Relaxed surfaces of Al2CS (I-42d)

Miller indices refer to the conventional cell with roughly a = 5.0 Å, c = 9.7 Å. A slab's termination, or an adsorbate's site, needn't be the most stable one. Unless it was free, the lattice is the bulk crystal's, which may come from another functional.

A (112) slab (16 Al, 8 C and 8 S atoms), relaxed in r2SCAN with the first 12 atoms held:
32
Lattice="6 0 0 0 7.0919 0 0 0 25.3617" pbc="T T F"
C 0 0 10.747
C 3 1.773 10.747
S 0 3.546 10.747
S 3 5.319 10.747
Al 3.083 2.035 12.681
Al 0.083 6.83 12.681
Al 5.774 3.808 13.103
Al 2.774 5.057 13.103
S 3.904 0 13.607
S 0.904 1.773 13.607
C 3.904 3.546 13.607
C 0.904 5.319 13.607
Al 4.181 6.928 7.589
S 1.993 0.099 7.695
Al 3.968 3.779 7.67
Al 1.06 5.089 7.672
S 5.188 1.805 7.822
C 2.145 3.618 7.922
C 5.139 5.319 7.915
Al 2.166 3.249 9.77
Al 5.177 5.546 9.914
Al 1.864 0.273 10.175
Al 4.865 1.522 10.208
Al 3.99 3.301 15.528
Al 0.957 5.662 15.606
Al 3.808 7.01 15.835
Al 0.532 1.528 16.03
C 1.893 0.134 16.408
C 4.629 1.64 16.42
S 4.901 5.186 16.595
S 1.812 3.473 16.689
Al 2.907 1.565 17.305

A (110) slab (12 Al, 6 C and 6 S atoms), relaxed in r2SCAN:
24
Lattice="6 0 0 -1.8088 5.7209 0 0 0 23.3084" pbc="T T F"
S 3.042 0.04 7.061
C 5.05 2.861 7.226
Al -0.694 4.671 7.369
Al 3.314 2.301 7.659
Al 0.222 2.328 8.62
S 5.941 0.041 9.005
C 2.047 2.887 8.983
Al 1.933 4.831 9.193
Al 2.852 1.973 10.536
C 2.955 0.022 10.742
S 5.055 2.868 10.768
Al -0.709 5.209 11.067
Al 2.291 5.209 12.241
S 2.055 2.868 12.541
C 5.955 0.022 12.566
Al -0.148 1.973 12.772
Al -1.067 4.831 14.116
S 2.941 0.041 14.303
C 5.047 2.887 14.325
Al 3.222 2.328 14.689
Al 0.314 2.301 15.649
Al 2.306 4.671 15.94
C 2.05 2.861 16.082
S 0.042 0.04 16.248

A (112) slab (16 Al, 8 C and 8 S atoms), relaxed in r2SCAN with the first 16 atoms held:
32
Lattice="6 0 0 0 7.0919 0 0 0 23.4276" pbc="T T F"
Al 3.987 3.284 9.82
Al 0.987 5.581 9.82
Al 3.678 0.262 10.243
Al 0.678 1.511 10.243
C 1.809 0 10.747
C 4.809 1.773 10.747
S 1.809 3.546 10.747
S 4.809 5.319 10.747
Al 4.892 2.035 12.681
Al 1.892 6.83 12.681
Al 1.582 3.808 13.103
Al 4.582 5.057 13.103
S 5.713 0 13.607
S 2.713 1.773 13.607
C 5.713 3.546 13.607
C 2.713 5.319 13.607
Al 3.202 2.001 6.805
Al 0.202 6.864 6.805
Al 5.857 3.791 7.614
Al 2.857 5.073 7.614
C 3.974 3.533 7.831
C 0.974 5.332 7.831
S 0.971 1.807 7.854
S 3.971 7.058 7.854
Al 5.708 3.408 15.605
Al 2.708 5.457 15.605
Al 5.572 0.126 16.029
Al 2.572 1.647 16.029
C 3.628 0.013 16.119
C 0.628 1.76 16.119
S 3.653 3.575 16.631
S 0.653 5.29 16.631

A (102) slab (24 Al, 12 C and 12 S atoms), relaxed in r2SCAN:
48
Lattice="5.0147 0 0 0 13.939 0 0 0 23.1407" pbc="T T F"
S 2.503 1.729 6.99
S 2.458 12.197 7.042
C 2.549 5.307 7.235
Al 1.569 3.782 7.339
Al 1.831 7.039 7.309
C 2.453 8.79 7.254
Al 1.234 0.01 7.652
Al 1.348 10.211 7.686
Al 3.755 8.946 8.606
S 4.947 3.446 8.905
S 4.999 6.975 8.916
Al 4.029 12.162 8.871
Al 3.376 5.295 8.964
C 4.942 10.466 8.971
C 4.922 13.914 8.992
Al 3.694 1.49 9.172
Al 1.157 0.21 10.533
C 2.438 1.676 10.662
Al 1.569 3.444 10.706
C 2.481 5.165 10.712
S 2.471 8.662 10.74
Al 0.817 10.362 10.719
S 2.42 12.14 10.666
Al 1.218 6.651 10.936
Al 3.726 5.361 12.205
Al 3.324 1.649 12.421
S 4.979 3.349 12.401
C 4.988 6.846 12.429
Al 4.077 8.568 12.435
C 4.946 10.336 12.479
S 4.927 13.811 12.475
Al 3.665 11.802 12.608
Al 1.187 10.521 13.968
C 2.415 12.036 14.148
C 2.434 1.545 14.169
S 2.492 5.036 14.224
Al 0.869 6.717 14.176
S 2.439 8.565 14.236
Al 1.522 13.788 14.27
Al 1.248 3.066 14.534
Al 3.856 1.8 15.455
Al 3.742 12.001 15.489
Al 4.339 4.972 15.831
Al 4.077 8.229 15.802
C 4.96 3.222 15.887
C 0.041 6.704 15.906
S 4.966 13.754 16.099
S 5.011 10.282 16.15

A (101) slab (12 Al, 6 C and 6 S atoms), relaxed in r2SCAN with the first 8 atoms held:
24
Lattice="5.0147 0 0 -2.5073 5.451 0 0 0 26.3928" pbc="T T F"
Al 1.254 4.625 11.413
C 2.507 3.144 11.641
Al 1.624 1.493 12.197
C 0 5.293 12.754
Al -1.254 3.812 12.982
S 0 1.991 13.867
Al 3.391 0.34 14.423
S 2.507 4.14 14.98
C -2.461 5.45 7.102
Al 3.756 1.28 7.258
Al 1.797 3.886 7.817
C 2.462 2.157 8.297
Al 1.209 0.649 8.489
S -0.012 4.273 9.295
Al 3.407 2.635 10.016
S 0.008 0.994 10.487
Al 1.269 2.302 15.853
C 2.535 0.86 16.078
Al -0.865 4.708 16.78
C 0.016 3.005 17.164
Al 3.764 1.509 17.554
S 2.554 5.209 18.394
Al 1.349 3.309 18.505
S 2.614 1.87 19.501
